Relaxed crystal structures

Nb6PdAu (Pm-3), relaxed in r2SCAN:
{"group": "Pm-3", "cell": {"a": 5.196}, "sites": [["Nb", "6f", 0.247, 0, 0.5], ["Pd", "1a", 0, 0, 0], ["Au", "1b", 0.5, 0.5, 0.5]]}

NbSiAs (P4/nmm), relaxed in r2SCAN:
{"group": "P4/nmm", "origin": 2, "cell": {"a": 3.503, "c": 7.922}, "sites": [["Si", "2a", 0.75, 0.25, 0], ["Nb", "2c", 0.25, 0.25, 0.2542], ["As", "2c", 0.25, 0.25, 0.6134]]}

NbSiAs (P4/nmm), relaxed in PBEsol:
{"group": "P4/nmm", "origin": 2, "cell": {"a": 3.474, "c": 7.878}, "sites": [["Si", "2a", 0.75, 0.25, 0], ["Nb", "2c", 0.25, 0.25, 0.2544], ["As", "2c", 0.25, 0.25, 0.6112]]}

Nb3Re2Sb2 (I4/mmm), relaxed in r2SCAN:
{"group": "I4/mmm", "cell": {"a": 3.181, "c": 28.346}, "sites": [["Nb", "2a", 0, 0, 0], ["Re", "4e", 0, 0, 0.4439], ["Nb", "4e", 0, 0, 0.1108], ["Sb", "4e", 0, 0, 0.316]]}

Nb3Re2Sn2 (I4/mmm), relaxed in r2SCAN:
{"group": "I4/mmm", "cell": {"a": 3.306, "c": 23.275}, "sites": [["Nb", "2a", 0, 0, 0], ["Re", "4e", 0, 0, 0.4335], ["Nb", "4e", 0, 0, 0.1319], ["Sn", "4e", 0, 0, 0.2958]]}

Ta2Nb3Te4 (C2/m), relaxed in r2SCAN:
{"group": "I2/m", "cell": {"a": 10.343, "b": 4.149, "c": 10.027, "beta": 89.03}, "sites": [["Nb", "2a", 0, 0, 0], ["Nb", "4i", 0.3295, 0, 0.3969], ["Ta", "4i", 0.5939, 0, 0.3375], ["Te", "4i", 0.0662, 0, 0.2831], ["Te", "4i", 0.7242, 0, 0.0724]]}

Nb5Te4 (I4/m), no spin, relaxed in r2SCAN:
{"group": "I4/m", "cell": {"a": 10.37, "c": 3.719}, "sites": [["Nb", "2a", 0, 0, 0], ["Nb", "8h", 0.3135, 0.3827, 0], ["Te", "8h", 0.0626, 0.2842, 0]]}

Nb6Si7As5 (P4mm), relaxed in r2SCAN:
{"group": "P4mm", "cell": {"a": 3.488, "c": 23.804}, "sites": [["Si", "2c", 0.5, 0, 0], ["Nb", "1a", 0, 0, 0.0855], ["As", "1b", 0.5, 0.5, 0.1299], ["As", "1a", 0, 0, 0.2052], ["Nb", "1b", 0.5, 0.5, 0.2496], ["Si", "2c", 0.5, 0, 0.3344], ["Nb", "1a", 0, 0, 0.4191], ["As", "1b", 0.5, 0.5, 0.4636], ["As", "1a", 0, 0, 0.5392], ["Nb", "1b", 0.5, 0.5, 0.5833], ["Si", "2c", 0.5, 0, 0.6693], ["Nb", "1a", 0, 0, 0.7527], ["Si", "1b", 0.5, 0.5, 0.7983], ["As", "1a", 0, 0, 0.8677], ["Nb", "1b", 0.5, 0.5, 0.9159]]}

TaNbSn (P4/nmm), relaxed in r2SCAN:
{"group": "P4/nmm", "origin": 2, "cell": {"a": 3.562, "c": 9.195}, "sites": [["Ta", "2c", 0.25, 0.25, 0.0821], ["Nb", "2c", 0.25, 0.25, 0.7587], ["Sn", "2c", 0.25, 0.25, 0.4049]]}

TaNbSb (P4/nmm), relaxed in r2SCAN:
{"group": "P4/nmm", "origin": 2, "cell": {"a": 3.49, "c": 9.858}, "sites": [["Ta", "2c", 0.25, 0.25, 0.0773], ["Nb", "2c", 0.25, 0.25, 0.7582], ["Sb", "2c", 0.25, 0.25, 0.3816]]}

TaNbPb (P4/nmm), relaxed in r2SCAN:
{"group": "P4/nmm", "origin": 2, "cell": {"a": 3.493, "c": 10.463}, "sites": [["Ta", "2c", 0.25, 0.25, 0.0756], ["Nb", "2c", 0.25, 0.25, 0.7869], ["Pb", "2c", 0.25, 0.25, 0.3799]]}

Nb2SiBAs2 (P-4m2), relaxed in r2SCAN:
{"group": "P-4m2", "cell": {"a": 3.357, "c": 7.897}, "sites": [["Si", "1a", 0, 0, 0], ["B", "1b", 0.5, 0.5, 0], ["Nb", "2g", 0, 0.5, 0.2476], ["As", "2g", 0, 0.5, 0.61]]}

Nb2SiCAs2 (P-4m2), relaxed in r2SCAN:
{"group": "P-4m2", "cell": {"a": 3.34, "c": 7.818}, "sites": [["Si", "1a", 0, 0, 0], ["C", "1b", 0.5, 0.5, 0], ["Nb", "2g", 0, 0.5, 0.2434], ["As", "2g", 0, 0.5, 0.6107]]}

Nb2Si3Te (P4mm), relaxed in r2SCAN:
{"group": "P4mm", "cell": {"a": 3.545, "c": 8.141}, "sites": [["Si", "2c", 0.5, 0, 0], ["Nb", "1a", 0, 0, 0.2437], ["Te", "1b", 0.5, 0.5, 0.4053], ["Si", "1a", 0, 0, 0.6428], ["Nb", "1b", 0.5, 0.5, 0.7562]]}

Nb8Si11As5 (P4mm), relaxed in r2SCAN:
{"group": "P4mm", "cell": {"a": 3.466, "c": 31.828}, "sites": [["Si", "2c", 0.5, 0, 0], ["Nb", "1a", 0, 0, 0.0625], ["Si", "1b", 0.5, 0.5, 0.0976], ["As", "1a", 0, 0, 0.1487], ["Nb", "1b", 0.5, 0.5, 0.1853], ["Si", "2c", 0.5, 0, 0.2494], ["Nb", "1a", 0, 0, 0.3125], ["Si", "1b", 0.5, 0.5, 0.3473], ["As", "1a", 0, 0, 0.3984], ["Nb", "1b", 0.5, 0.5, 0.4352], ["Si", "2c", 0.5, 0, 0.4988], ["Nb", "1a", 0, 0, 0.5624], ["As", "1b", 0.5, 0.5, 0.5991], ["Si", "1a", 0, 0, 0.6502], ["Nb", "1b", 0.5, 0.5, 0.6851], ["Si", "2c", 0.5, 0, 0.7477], ["Nb", "1a", 0, 0, 0.8121], ["As", "1b", 0.5, 0.5, 0.8455], ["As", "1a", 0, 0, 0.9021], ["Nb", "1b", 0.5, 0.5, 0.9355]]}

Nb8Si11As5 (Amm2), relaxed in r2SCAN:
{"group": "Amm2", "cell": {"a": 3.513, "b": 3.499, "c": 61.832}, "sites": [["Si", "2a", 0, 0, 0.0128], ["Nb", "2b", 0.5, 0, 0.5253], ["Si", "2b", 0.5, 0, 0.0579], ["Si", "2a", 0, 0, 0.5579], ["Nb", "2a", 0, 0, 0.0902], ["As", "2b", 0.5, 0, 0.6074], ["As", "2a", 0, 0, 0.1365], ["Nb", "2b", 0.5, 0, 0.6533], ["Si", "2b", 0.5, 0, 0.1865], ["Si", "2a", 0, 0, 0.6864], ["Nb", "2a", 0, 0, 0.2184], ["Si", "2b", 0.5, 0, 0.7358], ["As", "2a", 0, 0, 0.2626], ["Nb", "2b", 0.5, 0, 0.781], ["Si", "2b", 0.5, 0, 0.3134], ["Si", "2a", 0, 0, 0.8133], ["Nb", "2a", 0, 0, 0.3462], ["As", "2b", 0.5, 0, 0.8631], ["As", "2a", 0, 0, 0.3921], ["Nb", "2b", 0.5, 0, 0.9093], ["Si", "2b", 0.5, 0, 0.4417], ["Si", "2a", 0, 0, 0.9416], ["Nb", "2a", 0, 0, 0.4742], ["Si", "2b", 0.5, 0, 0.9867]]}

Nb8Si11As5 (Pmm2), relaxed in r2SCAN:
{"group": "Pmm2", "cell": {"a": 4.901, "b": 4.905, "c": 15.894}, "sites": [["Si", "4i", 0.2502, 0.25, 0], ["Nb", "1a", 0, 0, 0.128], ["Nb", "1d", 0.5, 0.5, 0.1281], ["As", "1b", 0, 0.5, 0.1987], ["As", "1c", 0.5, 0, 0.1986], ["Si", "1a", 0, 0, 0.3048], ["As", "1d", 0.5, 0.5, 0.3062], ["Nb", "1b", 0, 0.5, 0.3735], ["Nb", "1c", 0.5, 0, 0.3732], ["Si", "4i", 0.2499, 0.2499, 0.5012], ["Nb", "1a", 0, 0, 0.628], ["Nb", "1d", 0.5, 0.5, 0.6281], ["Si", "1b", 0, 0.5, 0.7013], ["As", "1c", 0.5, 0, 0.6987], ["As", "1a", 0, 0, 0.8027], ["Si", "1d", 0.5, 0.5, 0.8002], ["Nb", "1b", 0, 0.5, 0.8736], ["Nb", "1c", 0.5, 0, 0.8734]]}
